Relaxed structures from a DFT study of an adlayer of WCp on Si-terminated tetragonal WSi2(112)

They can include metastable forms and reference structures, such as a clean host or a free molecule. Learned potentials proposed many of the starting structures, and made any amorphous part.

A slab (C25H25Si80W37), relaxed in rev-vdW-DF2 with the first 64 atoms held:
167
Lattice="12.8777 0 0 -0.055 12.8776 0 0 0 27.5" pbc="T T F"
Si 3.079 3.092 6
Si 9.518 3.092 6
Si 6.285 6.311 6
Si 12.723 6.311 6
Si 3.051 9.531 6
Si 9.49 9.531 6
Si 6.257 12.75 6
Si 12.696 12.75 6
Si 5.51 2.3 6.67
Si 11.949 2.3 6.67
Si 2.277 5.519 6.67
Si 8.715 5.519 6.67
Si 5.482 8.739 6.67
Si 11.921 8.739 6.67
Si 2.249 11.958 6.67
Si 8.688 11.958 6.67
W 1.479 1.485 7.322
W 7.918 1.485 7.322
W 4.685 4.705 7.322
W 11.123 4.705 7.322
W 1.451 7.924 7.322
W 7.89 7.924 7.322
W 4.657 11.144 7.322
W 11.096 11.144 7.322
Si 3.887 0.671 7.973
Si 10.326 0.671 7.973
Si 0.654 3.89 7.973
Si 7.093 3.89 7.973
Si 3.86 7.109 7.973
Si 10.299 7.109 7.973
Si 0.626 10.329 7.973
Si 7.065 10.329 7.973
Si 3.085 3.098 8.643
Si 9.524 3.098 8.643
Si 6.29 6.317 8.643
Si 12.729 6.317 8.643
Si 3.057 9.537 8.643
Si 9.496 9.537 8.643
Si 6.263 12.756 8.643
Si 12.702 12.756 8.643
W 5.493 2.283 9.294
W 11.932 2.283 9.294
W 2.26 5.503 9.294
W 8.699 5.503 9.294
W 5.465 8.722 9.294
W 11.904 8.722 9.294
W 2.232 11.941 9.294
W 8.671 11.941 9.294
Si 1.462 1.469 9.946
Si 7.901 1.469 9.946
Si 4.668 4.688 9.946
Si 11.107 4.688 9.946
Si 1.435 7.907 9.946
Si 7.874 7.907 9.946
Si 4.64 11.127 9.946
Si 11.079 11.127 9.946
Si 3.893 0.676 10.616
Si 10.332 0.676 10.616
Si 0.66 3.896 10.616
Si 7.099 3.896 10.616
Si 3.866 7.115 10.616
Si 10.304 7.115 10.616
Si 0.632 10.335 10.616
Si 7.071 10.335 10.616
W 3.082 3.092 11.223
W 9.513 3.102 11.246
W 3.061 9.528 11.243
W 6.276 6.302 11.288
W 12.73 6.314 11.337
W 9.489 9.53 11.285
W 12.695 12.748 11.304
W 6.258 12.757 11.341
Si 11.921 2.298 11.846
Si 5.494 2.298 11.888
Si 2.278 5.5 11.877
Si 11.901 8.71 11.91
Si 2.248 11.933 11.853
Si 8.656 11.939 11.914
Si 8.69 5.507 11.953
Si 5.473 8.713 11.955
Si 4.664 4.682 12.609
Si 11.091 4.695 12.626
Si 7.868 7.9 12.621
Si 4.65 11.111 12.625
Si 11.082 11.132 12.603
Si 1.486 1.489 12.651
Si 7.913 1.493 12.704
Si 1.46 7.925 12.69
W 3.887 0.707 13.15
W 0.685 3.888 13.133
W 10.325 0.693 13.167
W 7.118 3.899 13.195
W 3.873 7.134 13.187
W 10.307 7.125 13.212
W 0.649 10.33 13.169
W 7.081 10.333 13.22
Si 3.002 3.025 13.917
Si 3.003 9.469 13.941
Si 12.705 12.763 13.93
Si 9.465 3.04 13.956
Si 9.461 9.508 14.019
Si 6.222 6.248 14.135
Si 12.686 6.262 14.056
Si 6.202 12.706 14.069
Si 11.988 2.331 14.27
Si 2.308 5.569 14.332
Si 2.29 12 14.286
Si 5.521 2.372 14.362
Si 11.935 8.854 14.417
Si 8.789 11.981 14.424
Si 8.815 5.541 14.542
Si 5.539 8.811 14.553
W 11.21 4.535 15.2
W 4.549 4.636 15.183
W 7.914 7.892 15.189
W 4.501 11.168 15.191
W 11.201 11.26 15.198
H 0.375 0.385 16.428
H 1.004 4.104 16.459
H 9.575 9.866 16.58
H 10.422 7.335 16.663
C 12.458 12.521 16.719
H 12.217 2.071 16.842
C -0.019 4.206 16.797
H 0.785 10.63 16.829
H 4.706 0.791 16.866
H 10.589 0.815 16.879
C 11.941 3.115 16.902
C 9.422 7.677 16.905
C 8.984 9.021 16.869
H 2.242 12.476 16.922
C 12.718 11.14 16.971
C 3.198 11.966 16.978
C 4.474 12.607 17.003
C 11.075 12.76 16.993
H 2.921 2.825 17.089
C 3.615 3.663 17.11
C 3.269 5.051 17.1
H 2.272 5.475 17.147
H 4.51 6.896 17.124
C 5.039 3.571 17.213
C 5.571 4.892 17.235
C 12.182 5.401 17.178
C 4.475 5.812 17.154
H 12.616 6.397 17.239
C 8.289 6.87 17.248
C 7.607 9.065 17.158
H 2.642 9.792 17.235
H 7.028 9.969 17.168
C 3.404 10.567 17.192
H 5.623 2.661 17.316
C 10.677 3.639 17.314
H 6.62 5.133 17.31
C 5.467 11.613 17.266
H 8.302 5.8 17.411
C 7.165 7.731 17.407
C 4.795 10.353 17.385
C 11.516 10.54 17.445
H 6.527 11.819 17.388
H 9.773 3.068 17.517
C 10.845 5.041 17.509
C 10.504 11.545 17.462
H 5.225 9.397 17.647
H 6.183 7.428 17.741
H 11.408 9.509 17.767
H 9.484 11.436 17.815
H 10.118 5.698 17.955

A slab (C25H25Si80W37), relaxed in rev-vdW-DF2 with the first 64 atoms held:
167
Lattice="12.8777 0 0 -0.055 12.8776 0 0 0 27.5" pbc="T T F"
Si 3.079 3.092 6
Si 9.518 3.092 6
Si 6.285 6.311 6
Si 12.723 6.311 6
Si 3.051 9.531 6
Si 9.49 9.531 6
Si 6.257 12.75 6
Si 12.696 12.75 6
Si 5.51 2.3 6.67
Si 11.949 2.3 6.67
Si 2.277 5.519 6.67
Si 8.715 5.519 6.67
Si 5.482 8.739 6.67
Si 11.921 8.739 6.67
Si 2.249 11.958 6.67
Si 8.688 11.958 6.67
W 1.479 1.485 7.322
W 7.918 1.485 7.322
W 4.685 4.705 7.322
W 11.123 4.705 7.322
W 1.451 7.924 7.322
W 7.89 7.924 7.322
W 4.657 11.144 7.322
W 11.096 11.144 7.322
Si 3.887 0.671 7.973
Si 10.326 0.671 7.973
Si 0.654 3.89 7.973
Si 7.093 3.89 7.973
Si 3.86 7.109 7.973
Si 10.299 7.109 7.973
Si 0.626 10.329 7.973
Si 7.065 10.329 7.973
Si 3.085 3.098 8.643
Si 9.524 3.098 8.643
Si 6.29 6.317 8.643
Si 12.729 6.317 8.643
Si 3.057 9.537 8.643
Si 9.496 9.537 8.643
Si 6.263 12.756 8.643
Si 12.702 12.756 8.643
W 5.493 2.283 9.294
W 11.932 2.283 9.294
W 2.26 5.503 9.294
W 8.699 5.503 9.294
W 5.465 8.722 9.294
W 11.904 8.722 9.294
W 2.232 11.941 9.294
W 8.671 11.941 9.294
Si 1.462 1.469 9.946
Si 7.901 1.469 9.946
Si 4.668 4.688 9.946
Si 11.107 4.688 9.946
Si 1.435 7.907 9.946
Si 7.874 7.907 9.946
Si 4.64 11.127 9.946
Si 11.079 11.127 9.946
Si 3.893 0.676 10.616
Si 10.332 0.676 10.616
Si 0.66 3.896 10.616
Si 7.099 3.896 10.616
Si 3.866 7.115 10.616
Si 10.304 7.115 10.616
Si 0.632 10.335 10.616
Si 7.071 10.335 10.616
W 3.092 3.086 11.24
W 3.042 9.529 11.234
W 9.512 3.089 11.294
W 6.289 6.314 11.295
W 12.728 6.303 11.301
W 9.49 9.535 11.293
W 6.232 12.75 11.275
W 12.709 12.753 11.286
Si 2.256 11.944 11.838
Si 8.649 11.956 11.848
Si 11.933 2.293 11.864
Si 2.289 5.495 11.857
Si 5.462 8.723 11.94
Si 11.899 8.721 11.88
Si 5.499 2.288 11.958
Si 8.688 5.494 11.982
Si 7.878 1.486 12.616
Si 4.691 4.679 12.618
Si 11.103 4.705 12.631
Si 7.882 7.91 12.623
Si 4.638 11.11 12.628
Si 1.475 1.48 12.701
Si 1.454 7.906 12.685
Si 11.077 11.138 12.768
W 0.696 3.895 13.142
W 3.897 0.697 13.176
W 10.34 0.7 13.158
W 7.115 3.903 13.243
W 3.879 7.139 13.168
W 10.325 7.121 13.211
W 0.643 10.338 13.155
W 7.057 10.349 13.193
Si 3.041 3.025 13.947
Si 3.002 9.457 13.892
Si 9.485 9.521 13.916
Si 12.66 12.744 13.897
Si 12.726 6.289 13.963
Si 9.467 3.087 14.114
Si 6.264 6.288 14.123
Si 6.119 12.682 14.164
Si 11.94 2.397 14.318
Si 2.361 5.533 14.298
Si 2.252 12.008 14.261
Si 8.644 12.044 14.256
Si 12.074 8.738 14.356
Si 5.538 8.824 14.542
Si 5.594 2.36 14.551
Si 8.857 5.613 14.632
W 7.963 1.363 15.197
W 4.583 4.7 15.19
W 11.304 4.677 15.247
W 7.957 8.012 15.199
W 4.385 11.111 15.233
H 1.157 3.988 16.317
H 9.395 10.422 16.482
H 0.43 6.61 16.613
H 10.586 8.067 16.638
H 1.683 11.939 16.646
C 0.224 4.364 16.72
H 2.371 9.331 16.731
H 10.098 12.724 16.738
H 10.141 2.504 16.849
C 12.708 5.73 16.837
H 4.729 7.157 16.839
C 8.899 9.493 16.751
C 2.696 11.555 16.78
C 9.283 0.47 16.934
C 9.543 8.233 16.885
C 3.043 10.169 16.909
C 9.287 1.88 17.025
C 4.618 6.091 17.009
H 6.765 10.08 17.011
C 7.943 0.024 17.124
H 3.952 0.541 17.143
C 3.371 5.401 17.072
H 2.395 5.871 17.084
C 7.529 9.319 17.074
H 7.564 11.871 17.103
C 3.853 12.332 17.136
C 12.038 3.547 17.201
C 3.644 4.008 17.235
C 5.67 5.127 17.174
H 6.735 5.337 17.174
C 7.959 2.328 17.296
H 12.089 2.467 17.318
H 2.911 3.211 17.337
C 5.057 3.847 17.315
C 8.577 7.281 17.34
C 7.123 1.165 17.363
H 7.663 3.362 17.438
C 11.397 5.748 17.382
C 4.384 10.097 17.379
H 5.56 2.915 17.511
C 7.329 7.956 17.461
C 4.882 11.426 17.533
H 6.065 1.121 17.596
C 10.971 4.409 17.596
H 8.764 6.242 17.595
H 10.87 6.625 17.715
H 4.9 9.185 17.657
H 6.418 7.53 17.858
H 5.829 11.702 17.978
H 10.042 4.119 18.075

A slab (C25H25Si80W37), relaxed in rev-vdW-DF2 with the first 64 atoms held:
167
Lattice="12.8777 0 0 -0.055 12.8776 0 0 0 27.5" pbc="T T F"
Si 3.079 3.092 6
Si 9.518 3.092 6
Si 6.285 6.311 6
Si 12.723 6.311 6
Si 3.051 9.531 6
Si 9.49 9.531 6
Si 6.257 12.75 6
Si 12.696 12.75 6
Si 5.51 2.3 6.67
Si 11.949 2.3 6.67
Si 2.277 5.519 6.67
Si 8.715 5.519 6.67
Si 5.482 8.739 6.67
Si 11.921 8.739 6.67
Si 2.249 11.958 6.67
Si 8.688 11.958 6.67
W 1.479 1.485 7.322
W 7.918 1.485 7.322
W 4.685 4.705 7.322
W 11.123 4.705 7.322
W 1.451 7.924 7.322
W 7.89 7.924 7.322
W 4.657 11.144 7.322
W 11.096 11.144 7.322
Si 3.887 0.671 7.973
Si 10.326 0.671 7.973
Si 0.654 3.89 7.973
Si 7.093 3.89 7.973
Si 3.86 7.109 7.973
Si 10.299 7.109 7.973
Si 0.626 10.329 7.973
Si 7.065 10.329 7.973
Si 3.085 3.098 8.643
Si 9.524 3.098 8.643
Si 6.29 6.317 8.643
Si 12.729 6.317 8.643
Si 3.057 9.537 8.643
Si 9.496 9.537 8.643
Si 6.263 12.756 8.643
Si 12.702 12.756 8.643
W 5.493 2.283 9.294
W 11.932 2.283 9.294
W 2.26 5.503 9.294
W 8.699 5.503 9.294
W 5.465 8.722 9.294
W 11.904 8.722 9.294
W 2.232 11.941 9.294
W 8.671 11.941 9.294
Si 1.462 1.469 9.946
Si 7.901 1.469 9.946
Si 4.668 4.688 9.946
Si 11.107 4.688 9.946
Si 1.435 7.907 9.946
Si 7.874 7.907 9.946
Si 4.64 11.127 9.946
Si 11.079 11.127 9.946
Si 3.893 0.676 10.616
Si 10.332 0.676 10.616
Si 0.66 3.896 10.616
Si 7.099 3.896 10.616
Si 3.866 7.115 10.616
Si 10.304 7.115 10.616
Si 0.632 10.335 10.616
Si 7.071 10.335 10.616
W 3.077 3.082 11.232
W 9.509 3.106 11.238
W 6.284 6.287 11.276
W 12.726 6.316 11.294
W 3.056 9.529 11.29
W 9.488 9.525 11.297
W 6.26 12.764 11.287
W 12.688 12.753 11.3
Si 5.495 2.307 11.839
Si 11.925 2.312 11.848
Si 2.261 5.499 11.938
Si 5.481 8.697 11.857
Si 2.234 11.934 11.883
Si 8.681 11.942 11.863
Si 8.7 5.512 11.956
Si 11.896 8.711 11.985
Si 4.652 4.689 12.631
Si 11.097 4.716 12.613
Si 1.438 7.915 12.62
Si 7.885 7.884 12.624
Si 11.095 11.121 12.634
Si 1.456 1.486 12.681
Si 7.909 1.48 12.703
Si 4.649 11.123 12.778
W 10.334 0.719 13.137
W 3.898 0.684 13.155
W 0.682 3.907 13.165
W 7.118 3.904 13.178
W 3.878 7.1 13.195
W 10.31 7.134 13.244
W 7.097 10.342 13.156
W 0.64 10.355 13.214
Si 3.004 3.039 13.871
Si 9.448 3.058 13.94
Si 3.044 9.527 13.907
Si 6.253 12.712 13.899
Si 12.657 12.752 13.964
Si 12.7 6.292 14.127
Si 9.48 9.486 14.116
Si 6.2 6.168 14.208
Si 5.557 2.315 14.26
Si 11.935 2.403 14.278
Si 5.559 8.717 14.277
Si 8.781 11.971 14.316
Si 2.211 12.141 14.363
Si 2.343 5.566 14.532
Si 8.768 5.608 14.544
Si 12.02 8.878 14.638
W 4.609 4.432 15.245
W 11.105 4.623 15.183
W 1.568 7.981 15.195
W 7.763 7.972 15.212
W 11.052 11.314 15.255
H 11.862 1.164 16.396
H 3.47 10.098 16.418
H 3.251 1.972 16.551
H 4.142 7.464 16.642
H 7.871 10.593 16.623
C 2.819 9.272 16.696
C 11.556 0.187 16.753
H 5.938 2.034 16.798
C 3.841 2.842 16.837
H 9.324 0.357 16.913
C 5.269 2.887 16.91
C 3.182 7.907 16.877
H 5.535 9.333 16.927
C 7.76 9.545 16.879
H 0.876 10.3 16.916
C 6.513 8.864 16.982
C 1.439 9.393 17.014
H 0.595 12.091 17.006
C 10.173 12.64 17.023
H 0.038 2.983 17.073
C 12.106 3.708 17.109
C 12.264 5.12 17.133
H 0.32 5.656 17.058
C 12.391 12.005 17.076
H 10.246 2.436 17.185
C 10.706 3.418 17.158
C 3.342 4.114 17.216
C 10.002 4.65 17.223
C 10.967 5.716 17.197
H 10.769 6.782 17.204
C 8.807 8.604 17.169
H 9.872 8.813 17.176
C 5.653 4.201 17.321
H 2.286 4.347 17.308
H 8.924 4.718 17.316
C 6.787 7.5 17.295
H 6.055 6.719 17.436
C 2.04 7.205 17.369
C 8.194 7.352 17.442
C 0.952 8.12 17.447
H 6.67 4.533 17.505
C 4.455 4.959 17.527
C 10.246 11.313 17.531
C 11.608 10.911 17.553
H 2.035 6.182 17.715
H 8.694 6.465 17.793
H 12.833 7.897 17.817
H 9.419 10.752 17.935
H 4.384 5.943 17.973
H 11.971 9.97 17.951

A slab (C25H25Si80W37), relaxed in rev-vdW-DF2 with the first 64 atoms held:
167
Lattice="12.8777 0 0 -0.055 12.8776 0 0 0 27.5" pbc="T T F"
Si 3.079 3.092 6
Si 9.518 3.092 6
Si 6.285 6.311 6
Si 12.723 6.311 6
Si 3.051 9.531 6
Si 9.49 9.531 6
Si 6.257 12.75 6
Si 12.696 12.75 6
Si 5.51 2.3 6.67
Si 11.949 2.3 6.67
Si 2.277 5.519 6.67
Si 8.715 5.519 6.67
Si 5.482 8.739 6.67
Si 11.921 8.739 6.67
Si 2.249 11.958 6.67
Si 8.688 11.958 6.67
W 1.479 1.485 7.322
W 7.918 1.485 7.322
W 4.685 4.705 7.322
W 11.123 4.705 7.322
W 1.451 7.924 7.322
W 7.89 7.924 7.322
W 4.657 11.144 7.322
W 11.096 11.144 7.322
Si 3.887 0.671 7.973
Si 10.326 0.671 7.973
Si 0.654 3.89 7.973
Si 7.093 3.89 7.973
Si 3.86 7.109 7.973
Si 10.299 7.109 7.973
Si 0.626 10.329 7.973
Si 7.065 10.329 7.973
Si 3.085 3.098 8.643
Si 9.524 3.098 8.643
Si 6.29 6.317 8.643
Si 12.729 6.317 8.643
Si 3.057 9.537 8.643
Si 9.496 9.537 8.643
Si 6.263 12.756 8.643
Si 12.702 12.756 8.643
W 5.493 2.283 9.294
W 11.932 2.283 9.294
W 2.26 5.503 9.294
W 8.699 5.503 9.294
W 5.465 8.722 9.294
W 11.904 8.722 9.294
W 2.232 11.941 9.294
W 8.671 11.941 9.294
Si 1.462 1.469 9.946
Si 7.901 1.469 9.946
Si 4.668 4.688 9.946
Si 11.107 4.688 9.946
Si 1.435 7.907 9.946
Si 7.874 7.907 9.946
Si 4.64 11.127 9.946
Si 11.079 11.127 9.946
Si 3.893 0.676 10.616
Si 10.332 0.676 10.616
Si 0.66 3.896 10.616
Si 7.099 3.896 10.616
Si 3.866 7.115 10.616
Si 10.304 7.115 10.616
Si 0.632 10.335 10.616
Si 7.071 10.335 10.616
W 3.062 3.1 11.239
W 12.734 6.308 11.241
W 9.523 3.106 11.265
W 6.275 6.3 11.28
W 3.058 9.517 11.279
W 9.495 9.524 11.293
W 6.264 12.753 11.332
W 12.689 12.752 11.292
Si 5.476 2.303 11.844
Si 11.924 2.314 11.863
Si 2.272 5.519 11.918
Si 8.704 5.519 11.855
Si 11.922 8.716 11.929
Si 2.235 11.926 11.874
Si 8.677 11.929 11.894
Si 5.461 8.692 11.98
Si 4.652 4.69 12.617
Si 1.45 7.91 12.633
Si 7.862 7.907 12.632
Si 4.656 11.096 12.621
Si 11.094 11.133 12.607
Si 1.477 1.474 12.685
Si 7.931 1.494 12.701
Si 11.101 4.687 12.77
W 3.886 0.683 13.153
W 10.341 0.708 13.153
W 0.681 3.923 13.167
W 7.112 3.907 13.151
W 3.881 7.106 13.234
W 10.328 7.135 13.157
W 0.656 10.349 13.211
W 7.095 10.32 13.23
Si 3.03 3.01 13.917
Si 9.505 3.061 13.889
Si 12.667 6.29 13.883
Si 12.701 12.748 13.931
Si 6.248 12.725 13.996
Si 9.485 9.494 14.077
Si 6.2 6.237 14.165
Si 3.016 9.414 14.18
Si 5.56 2.309 14.264
Si 12.166 2.27 14.317
Si 8.71 5.581 14.285
Si 2.375 11.906 14.335
Si 8.776 11.972 14.368
Si 2.353 5.517 14.477
Si 11.968 8.882 14.505
Si 5.609 8.79 14.599
W 4.689 4.475 15.201
W 1.334 7.794 15.215
W 8 7.799 15.243
W 4.658 11.188 15.19
W 11.098 11.336 15.204
H 0.284 0.47 16.484
H 10.551 1.183 16.501
H 10.618 8.442 16.507
H 5.816 1.983 16.729
C 12.268 12.702 16.735
H 6.569 0.143 16.829
C 10.952 0.212 16.78
H 3.892 0.733 16.789
C 5.377 2.97 16.834
H 7.195 4.258 16.784
H 1.536 5.203 16.847
H 12.037 6.344 16.82
C 9.638 8.114 16.83
H 9.831 5.882 16.894
C 1.387 6.273 16.945
C 6.126 4.186 16.958
C 9.219 6.773 17.01
C 0.098 6.869 16.969
C 5.681 12.335 16.963
C 4.289 12.645 16.971
H 3.169 2.571 17.123
C 4.004 3.267 17.113
C 8.538 8.975 17.149
H 8.58 10.055 17.113
H 3.437 7.194 17.226
C 2.359 7.312 17.204
H 6.745 10.407 17.217
H 0.394 10.78 17.25
C 5.81 10.939 17.187
C 12.354 11.348 17.171
C 3.563 11.443 17.236
C 0.26 8.251 17.276
C 10.139 11.986 17.272
C 5.213 5.22 17.35
C 7.865 6.8 17.435
C 1.643 8.525 17.433
H 12.33 8.947 17.429
C 4.504 10.379 17.367
H 2.485 11.39 17.351
C 3.926 4.638 17.465
C 7.435 8.15 17.522
C 11.038 10.91 17.523
H 9.076 12.012 17.499
H 5.437 6.26 17.553
H 4.282 9.341 17.593
H 2.075 9.473 17.722
H 7.313 5.934 17.752
H 3.059 5.127 17.872
H 6.464 8.473 17.881
H 10.77 9.974 17.999

A slab (C30H30Si80W38), relaxed in rev-vdW-DF2 with the first 64 atoms held:
178
Lattice="12.8777 0 0 -0.055 12.8776 0 0 0 27.5" pbc="T T F"
Si 3.079 3.092 6
Si 9.518 3.092 6
Si 6.285 6.311 6
Si 12.723 6.311 6
Si 3.051 9.531 6
Si 9.49 9.531 6
Si 6.257 12.75 6
Si 12.696 12.75 6
Si 5.51 2.3 6.67
Si 11.949 2.3 6.67
Si 2.277 5.519 6.67
Si 8.715 5.519 6.67
Si 5.482 8.739 6.67
Si 11.921 8.739 6.67
Si 2.249 11.958 6.67
Si 8.688 11.958 6.67
W 1.479 1.485 7.322
W 7.918 1.485 7.322
W 4.685 4.705 7.322
W 11.123 4.705 7.322
W 1.451 7.924 7.322
W 7.89 7.924 7.322
W 4.657 11.144 7.322
W 11.096 11.144 7.322
Si 3.887 0.671 7.973
Si 10.326 0.671 7.973
Si 0.654 3.89 7.973
Si 7.093 3.89 7.973
Si 3.86 7.109 7.973
Si 10.299 7.109 7.973
Si 0.626 10.329 7.973
Si 7.065 10.329 7.973
Si 3.085 3.098 8.643
Si 9.524 3.098 8.643
Si 6.29 6.317 8.643
Si 12.729 6.317 8.643
Si 3.057 9.537 8.643
Si 9.496 9.537 8.643
Si 6.263 12.756 8.643
Si 12.702 12.756 8.643
W 5.493 2.283 9.294
W 11.932 2.283 9.294
W 2.26 5.503 9.294
W 8.699 5.503 9.294
W 5.465 8.722 9.294
W 11.904 8.722 9.294
W 2.232 11.941 9.294
W 8.671 11.941 9.294
Si 1.462 1.469 9.946
Si 7.901 1.469 9.946
Si 4.668 4.688 9.946
Si 11.107 4.688 9.946
Si 1.435 7.907 9.946
Si 7.874 7.907 9.946
Si 4.64 11.127 9.946
Si 11.079 11.127 9.946
Si 3.893 0.676 10.616
Si 10.332 0.676 10.616
Si 0.66 3.896 10.616
Si 7.099 3.896 10.616
Si 3.866 7.115 10.616
Si 10.304 7.115 10.616
Si 0.632 10.335 10.616
Si 7.071 10.335 10.616
W 3.073 3.103 11.226
W 9.512 3.102 11.226
W 6.284 6.305 11.284
W 12.723 6.304 11.284
W 3.057 9.523 11.291
W 9.497 9.526 11.293
W 6.256 12.755 11.311
W 12.693 12.756 11.302
Si 5.481 2.314 11.847
Si 11.924 2.31 11.851
Si 8.703 5.516 11.947
Si 2.232 11.933 11.869
Si 8.669 11.935 11.878
Si 2.263 5.512 11.953
Si 5.467 8.698 11.965
Si 11.908 8.696 11.97
Si 4.655 4.699 12.618
Si 11.095 4.7 12.61
Si 1.439 7.899 12.636
Si 7.877 7.902 12.636
Si 4.655 11.122 12.621
Si 11.098 11.125 12.619
Si 1.48 1.502 12.666
Si 7.922 1.499 12.661
W 3.882 0.7 13.115
W 10.321 0.703 13.129
W 0.684 3.905 13.164
W 7.123 3.913 13.155
W 3.876 7.113 13.224
W 10.316 7.115 13.224
W 0.638 10.336 13.199
W 7.082 10.339 13.2
Si 3.02 3.029 13.92
Si 9.447 3.041 13.915
Si 12.691 12.752 13.932
Si 3.037 9.493 14.047
Si 9.489 9.49 14.046
Si 6.235 12.739 13.96
Si 6.23 6.239 14.144
Si 12.671 6.241 14.137
Si 5.606 2.316 14.262
Si 11.999 2.342 14.277
Si 2.315 11.998 14.312
Si 8.783 11.972 14.335
Si 2.36 5.561 14.549
Si 8.778 5.585 14.534
Si 5.529 8.869 14.551
Si 11.983 8.869 14.572
W 4.684 4.498 15.192
W 11.093 4.532 15.178
W 1.439 7.919 15.223
W 7.857 7.948 15.222
W 4.596 11.333 15.224
W 11.102 11.343 15.224
H 4.293 1.235 16.028
H 10.297 1.126 16.188
H 0.097 0.65 16.411
H 1.66 10.525 16.485
H 7.602 10.568 16.461
C 4.487 0.32 16.563
C 10.762 0.262 16.643
H 6.733 0.215 16.669
H 3.814 8.923 16.681
H 10.011 9.355 16.671
C 12.107 12.872 16.715
C 1.647 9.5 16.828
C 7.783 9.563 16.82
H 6.136 2.34 16.947
H 7.053 4.838 16.933
C 2.794 8.648 16.917
C 9.052 8.927 16.921
C 5.709 12.633 16.856
C 5.518 3.23 17.005
H 0.557 4.856 16.969
H 12.398 2.396 17.072
C 11.826 3.313 17.061
C 6.013 4.562 17.059
C 12.38 4.623 17.069
C 3.422 12.322 17.05
H 2.355 12.537 17.071
H 3.404 2.45 17.203
H 9.682 2.624 17.224
C 4.099 3.28 17.157
C 10.406 3.429 17.164
C 11.299 5.559 17.199
H 11.399 6.637 17.213
C 6.786 8.604 17.197
C 0.504 8.734 17.213
C 10.012 12.041 17.231
C 3.721 4.628 17.326
C 10.082 4.804 17.262
C 4.898 5.446 17.265
H 5.725 8.789 17.316
H 12.364 9.089 17.302
C 12.271 11.611 17.34
H 9.077 5.168 17.422
H 4.952 6.523 17.367
C 2.355 7.389 17.36
C 8.845 7.606 17.358
H 8.943 11.981 17.404
H 2.696 4.91 17.525
C 0.951 7.426 17.534
C 7.451 7.393 17.521
C 5.476 11.402 17.522
H 3.002 6.581 17.616
H 9.629 6.926 17.62
H 0.333 11.176 17.642
C 4.077 11.209 17.641
C 10.987 11.101 17.662
H 6.993 6.512 17.945
H 0.354 6.637 17.964
H 6.225 10.781 17.989
H 10.793 10.206 18.243
H 3.6 10.407 18.189
